Relaxed surfaces of SnV2I6 (P-31m)

Miller indices refer to the conventional cell with roughly a = 7.2 Å, c = 7.1 Å. A slab's termination, or an adsorbate's site, needn't be the most stable one. Unless it was free, the lattice is the bulk crystal's, which may come from another functional.

A (0001) slab (24 I, 4 Sn and 8 V atoms), relaxed in r2SCAN+rVV10:
36
Lattice="7.2815 0 0 0 12.612 0 0 0 28.1993" pbc="T T F"
Sn 7.22 0 7.76
I 2.585 0 9.041
I 5.918 2.316 8.996
I 5.918 10.296 8.996
I 2.353 4.066 9.09
I 6.255 6.306 9.114
I 2.353 8.546 9.09
V 3.57 2.142 10.691
V 0.053 4.246 10.672
V 0.053 8.366 10.672
V 3.57 10.47 10.691
I 4.671 0 12.2
I 1.274 2.247 12.301
I 4.967 4.008 12.285
I 4.967 8.604 12.285
I 1.274 10.365 12.301
I 1.01 6.306 12.37
Sn 3.656 6.306 13.99
Sn 7.267 0 14.211
I 2.631 0 15.83
I 5.955 2.297 15.914
I 2.366 4.058 15.898
I 2.366 8.554 15.898
I 5.955 10.315 15.914
I 6.252 6.306 15.998
V 3.587 2.06 17.528
V 0.071 4.164 17.507
V 0.071 8.448 17.507
V 3.587 10.552 17.528
I 4.667 0 19.086
I 1.288 2.241 19.109
I 1.288 10.371 19.109
I 5.004 3.99 19.203
I 1.056 6.306 19.158
I 5.004 8.622 19.203
Sn 3.703 6.306 20.439

A (0001) slab (12 I, 2 Sn and 4 V atoms), relaxed in r2SCAN+rVV10 with the first 9 atoms held:
18
Lattice="7.2815 0 0 -3.6408 6.306 0 0 0 26.4003" pbc="T T F"
V 3.641 2.102 10.69
V 0 4.204 10.69
I 4.658 0 12.301
I 1.312 2.272 12.301
I -2.329 4.034 12.301
Sn 0 0 14.1
I 2.623 0 15.899
I -1.312 2.272 15.899
I 2.329 4.034 15.899
Sn 0 0 8.074
I 2.907 0 8.953
I -1.453 2.517 8.953
I 2.187 3.789 8.953
V 3.641 2.102 17.591
V 0 4.204 17.591
I 4.656 0 19.064
I 1.313 2.274 19.064
I -2.328 4.032 19.064

A (0001) slab (12 I, 2 Sn and 4 V atoms, net moment 0.6 μB), relaxed in r2SCAN+rVV10 with the first 9 atoms held:
18
Lattice="7.2815 0 0 -3.6408 6.306 0 0 0 26.4003" pbc="T T F"
V 3.641 2.102 10.69
V 0 4.204 10.69
I 4.658 0 12.301
I 1.312 2.272 12.301
I -2.329 4.034 12.301
Sn 0 0 14.1
I 2.623 0 15.899
I -1.312 2.272 15.899
I 2.329 4.034 15.899
I 2.7 0 8.954
I -1.35 2.339 8.954
I 2.291 3.967 8.954
Sn 0 0 10.437
V 3.641 2.102 17.628
V 0 4.204 17.628
I 4.67 0 19.086
I 1.306 2.261 19.086
I -2.335 4.045 19.086

A (10-11) slab (36 I, 6 Sn and 12 V atoms), relaxed in r2SCAN+rVV10:
54
Lattice="7.2815 0 0 0 18.5767 0 0 0 27.3012" pbc="T T F"
I 2.25 6.575 7.273
I 5.891 15.863 7.273
I 4.631 1.169 7.775
I 0.991 10.458 7.775
V 0.096 7.86 8.441
V 3.737 17.148 8.441
I 5.912 5.409 8.462
I 2.271 14.697 8.462
Sn 7.023 2.453 9.063
Sn 3.382 11.741 9.063
I 4.915 8.925 9.374
I 1.274 18.213 9.374
V 3.597 6.42 9.741
V 7.237 15.709 9.741
I 2.563 3.847 10.277
I 6.204 13.135 10.277
I 1.373 7.768 10.857
I 5.013 17.057 10.857
I 5.961 2.296 11.895
I 2.32 11.584 11.895
I 4.685 6.185 12.394
I 1.044 15.473 12.394
V 3.605 3.603 12.857
V 7.245 12.891 12.857
I 2.321 1.085 13.158
I 5.962 10.373 13.158
Sn 0 7.511 13.651
Sn 3.641 16.799 13.651
I 1.319 4.648 14.143
I 4.96 13.937 14.143
V 0.036 2.13 14.444
V 3.677 11.419 14.444
I 2.597 8.836 14.907
I 6.237 18.125 14.907
I 4.962 3.437 15.406
I 1.321 12.726 15.406
I 5.909 7.253 16.444
I 2.268 16.541 16.444
I 1.078 1.886 17.024
I 4.718 11.175 17.024
V 3.685 8.601 17.56
V 0.044 17.889 17.56
I 2.367 6.096 17.927
I 6.007 15.385 17.927
Sn 3.899 3.28 18.239
Sn 0.258 12.568 18.239
I 5.01 0.324 18.84
I 1.369 9.613 18.84
V 7.185 7.161 18.86
V 3.545 16.45 18.86
I 6.291 4.564 19.526
I 2.65 13.852 19.526
I 5.032 8.446 20.028
I 1.391 17.735 20.028

A (2-1-12) slab (60 I, 10 Sn and 20 V atoms), relaxed in r2SCAN+rVV10:
90
Lattice="12.612 0 0 0 19.9528 0 0 0 25.4752" pbc="T T F"
I 0 3.656 7.316
I 0 13.632 7.316
I 3.962 3.982 7.452
I 8.65 3.982 7.452
I 3.962 13.958 7.452
I 8.65 13.958 7.452
I 4.08 9.908 7.855
I 8.532 9.908 7.855
I 4.08 19.884 7.855
I 8.532 19.884 7.855
V 2.157 1.949 8.005
V 10.455 1.949 8.005
Sn 0 6.751 8.042
V 2.157 11.925 8.005
V 10.455 11.925 8.005
Sn 0 16.728 8.042
I 0 0.056 8.152
I 0 10.033 8.152
I 6.306 6.501 9.531
I 6.306 16.477 9.531
I 2.255 6.768 9.935
I 10.357 6.768 9.935
Sn 6.306 9.746 9.92
I 2.255 16.744 9.935
I 10.357 16.744 9.935
Sn 6.306 19.723 9.92
V 4.212 4.66 10.172
V 8.4 4.66 10.172
V 4.212 14.636 10.172
V 8.4 14.636 10.172
I 2.345 2.562 10.659
I 10.267 2.562 10.659
I 6.306 2.845 10.71
I 2.345 12.539 10.659
I 10.267 12.539 10.659
I 6.306 12.822 10.71
I 0 9.165 12.277
I 0 19.141 12.277
I 4.096 9.299 12.533
I 8.516 9.299 12.533
I 4.096 19.275 12.533
I 8.516 19.275 12.533
Sn 0 2.331 12.738
V 2.108 7.319 12.738
V 10.504 7.319 12.738
Sn 0 12.307 12.738
V 2.108 17.295 12.738
V 10.504 17.295 12.738
I 4.096 5.339 12.943
I 8.516 5.339 12.943
I 4.096 15.316 12.943
I 8.516 15.316 12.943
I 0 5.473 13.199
I 0 15.45 13.199
I 6.306 1.817 14.765
I 2.345 2.099 14.816
I 10.267 2.099 14.816
I 6.306 11.793 14.765
I 2.345 12.076 14.816
I 10.267 12.076 14.816
V 4.212 0.002 15.303
V 8.4 0.002 15.303
V 4.212 9.979 15.303
V 8.4 9.979 15.303
I 2.255 7.87 15.54
I 10.357 7.87 15.54
I 2.255 17.847 15.54
I 10.357 17.847 15.54
Sn 6.306 4.892 15.555
Sn 6.306 14.868 15.555
I 6.306 8.137 15.945
I 6.306 18.114 15.945
I 0 4.605 17.323
I 0 14.582 17.323
Sn 0 7.887 17.433
Sn 0 17.863 17.433
V 2.157 2.713 17.47
V 10.455 2.713 17.47
V 2.157 12.69 17.47
V 10.455 12.69 17.47
I 4.08 4.731 17.62
I 8.532 4.731 17.62
I 4.08 14.707 17.62
I 8.532 14.707 17.62
I 3.962 0.68 18.024
I 8.65 0.68 18.024
I 3.962 10.657 18.024
I 8.65 10.657 18.024
I 0 1.006 18.159
I 0 10.982 18.159

A (11-22) slab (60 I, 10 Sn and 20 V atoms), relaxed in r2SCAN+rVV10:
90
Lattice="12.612 0 0 0 19.9528 0 0 0 28.2576" pbc="T T F"
I 0 6.898 7.349
I 0 16.875 7.349
I 2.268 0.048 8.674
I 10.344 0.048 8.674
I 2.268 10.024 8.674
I 10.344 10.024 8.674
Sn 0 1.915 9.177
Sn 0 11.891 9.177
V 1.953 7.292 9.305
V 10.659 7.292 9.305
V 1.953 17.268 9.305
V 10.659 17.268 9.305
I 2.32 4.53 9.564
I 10.292 4.53 9.564
I 2.32 14.506 9.564
I 10.292 14.506 9.564
I 6.306 4.242 9.827
I 6.306 14.219 9.827
I 0 7.794 11.145
I 0 17.77 11.145
I 4.101 7.452 11.172
I 8.511 7.452 11.172
I 4.101 17.429 11.172
I 8.511 17.429 11.172
V 4.227 4.642 11.631
V 8.385 4.642 11.631
V 4.227 14.618 11.631
V 8.385 14.618 11.631
Sn 6.306 9.741 11.763
Sn 6.306 19.717 11.763
I 3.998 1.846 12.067
I 8.614 1.846 12.067
I 3.998 11.822 12.067
I 8.614 11.822 12.067
I 0 1.689 12.239
I 0 11.666 12.239
I 6.306 5.008 13.616
I 6.306 14.984 13.616
I 2.271 4.811 13.712
I 10.341 4.811 13.712
I 2.271 14.788 13.712
I 10.341 14.788 13.712
V 2.109 2.004 14.129
V 10.503 2.004 14.129
Sn 0 6.993 14.129
V 2.109 11.981 14.129
V 10.503 11.981 14.129
Sn 0 16.969 14.129
I 2.271 9.174 14.546
I 10.341 9.174 14.546
I 2.271 19.15 14.546
I 10.341 19.15 14.546
I 6.306 8.978 14.641
I 6.306 18.954 14.641
I 0 2.32 16.019
I 0 12.296 16.019
I 3.998 2.163 16.191
I 8.614 2.163 16.191
I 3.998 12.14 16.191
I 8.614 12.14 16.191
Sn 6.306 4.245 16.495
Sn 6.306 14.221 16.495
V 4.227 9.344 16.627
V 8.385 9.344 16.627
V 4.227 19.32 16.627
V 8.385 19.32 16.627
I 0 6.191 17.112
I 4.101 6.533 17.085
I 8.511 6.533 17.085
I 0 16.168 17.112
I 4.101 16.51 17.085
I 8.511 16.51 17.085
I 6.306 9.743 18.43
I 6.306 19.719 18.43
I 2.32 9.456 18.693
I 10.292 9.456 18.693
I 2.32 19.432 18.693
I 10.292 19.432 18.693
V 1.953 6.693 18.952
V 10.659 6.693 18.952
V 1.953 16.67 18.952
V 10.659 16.67 18.952
Sn 0 2.094 19.081
Sn 0 12.07 19.081
I 2.268 3.961 19.583
I 10.344 3.961 19.583
I 2.268 13.937 19.583
I 10.344 13.937 19.583
I 0 7.087 20.908
I 0 17.063 20.908
